Relaxed point defects in Sr2Ru3O8 (C2/m)

Each is one defect in a periodic cell, named by the atoms that it adds and removes. Nearby atoms may have rearranged, and its site needn't be the most stable one. Unless it was free, the lattice is the bulk crystal's, which may come from another functional.

One O vacancy (O63Ru24Sr16), relaxed in r2SCAN:
103
Lattice="3.7385 0.0003 -9.8596 -5.754 9.5181 0.0127 13.2302 15.8636 -19.733" pbc="T T T"
O 15.639 17.236 -29.032
O 11.509 22.21 -27.262
Ru 10.307 23.761 -27.123
O 14.815 15.865 -26.668
Sr 12.887 19.051 -25.488
O 10.68 20.419 -25.204
Ru 9.34 19.049 -24.643
O 13.773 14.501 -24.115
O 13.772 17.237 -24.114
O 7.995 20.414 -24.082
Sr 11.555 15.866 -23.822
O 9.654 19.04 -22.647
O 9.619 15.853 -22.326
O 9.624 22.218 -22.332
Ru 8.414 17.405 -22.178
Ru 8.414 20.676 -22.177
Ru 8.415 23.762 -22.193
O 12.957 12.703 -22.043
O 12.927 15.881 -21.741
O 7.176 19.038 -21.705
Sr 11.015 12.699 -20.562
Sr 11.029 19.042 -20.567
O 8.779 14.058 -20.271
O 8.827 17.668 -20.275
O 8.825 20.408 -20.275
Ru 7.461 12.698 -19.704
Ru 7.488 19.042 -19.711
O 11.905 14.506 -19.179
O 6.145 17.678 -19.155
O 6.146 20.414 -19.159
O 6.104 14.077 -19.144
Sr 9.71 9.527 -18.911
Sr 9.684 15.862 -18.871
O 7.808 12.805 -17.742
O 7.788 19.049 -17.711
O 7.778 9.531 -17.387
O 7.747 15.88 -17.386
Ru 6.547 20.678 -17.251
Ru 6.535 10.979 -17.229
Ru 6.536 14.332 -17.248
Ru 6.536 17.42 -17.243
O 11.098 12.714 -17.121
O 5.319 15.887 -17.086
O 5.303 12.685 -16.784
O 5.289 19.055 -16.785
Sr 9.151 12.693 -15.655
Sr 3.386 15.877 -15.629
O 6.914 7.778 -15.359
O 6.912 11.281 -15.356
O 6.959 14.048 -15.344
O 6.944 17.686 -15.337
Ru 5.6 12.692 -14.796
O 4.263 7.742 -14.237
O 4.259 11.324 -14.236
O 4.274 14.061 -14.237
O 4.26 17.676 -14.221
Sr 7.829 9.528 -13.913
Sr 2.061 12.699 -13.948
O 5.916 6.364 -12.791
O 5.917 12.695 -12.79
O 5.877 3.204 -12.475
O 5.894 9.53 -12.463
Ru 4.661 4.74 -12.33
Ru 4.677 7.987 -12.318
Ru 4.676 11.073 -12.319
Ru 4.661 14.318 -12.326
O 3.467 9.529 -12.181
O 3.454 15.866 -12.184
O 3.414 6.394 -11.858
O 3.412 12.665 -11.86
Sr 1.541 9.535 -10.727
Sr 1.521 15.873 -10.692
O 5.034 4.994 -10.415
O 5.092 7.729 -10.422
O -0.667 10.908 -10.419
O 5.088 11.326 -10.421
Ru -2.003 9.533 -9.858
Ru 3.725 6.358 -9.844
O 2.369 4.98 -9.284
O 2.419 7.763 -9.283
O 2.413 11.301 -9.278
Sr 0.21 6.36 -9.013
Sr 0.198 12.71 -9.001
O 4.063 6.255 -7.879
O -1.654 9.527 -7.86
O -1.737 12.704 -7.521
Ru 2.82 1.637 -7.394
Ru 2.798 4.724 -7.388
Ru 2.801 8.079 -7.374
O 1.592 3.156 -7.225
O 1.565 6.374 -6.927
Sr -0.293 9.531 -5.796
O 3.213 5.006 -5.483
O -2.507 8.172 -5.487
O -2.51 10.878 -5.479
Ru 1.861 6.37 -4.939
Ru -3.866 9.525 -4.924
O 0.532 5.009 -4.379
Sr -1.673 6.369 -4.085
O -3.571 9.534 -2.927
Ru 0.936 1.65 -2.477
O -0.286 3.189 -2.348
O -4.398 8.17 -0.557
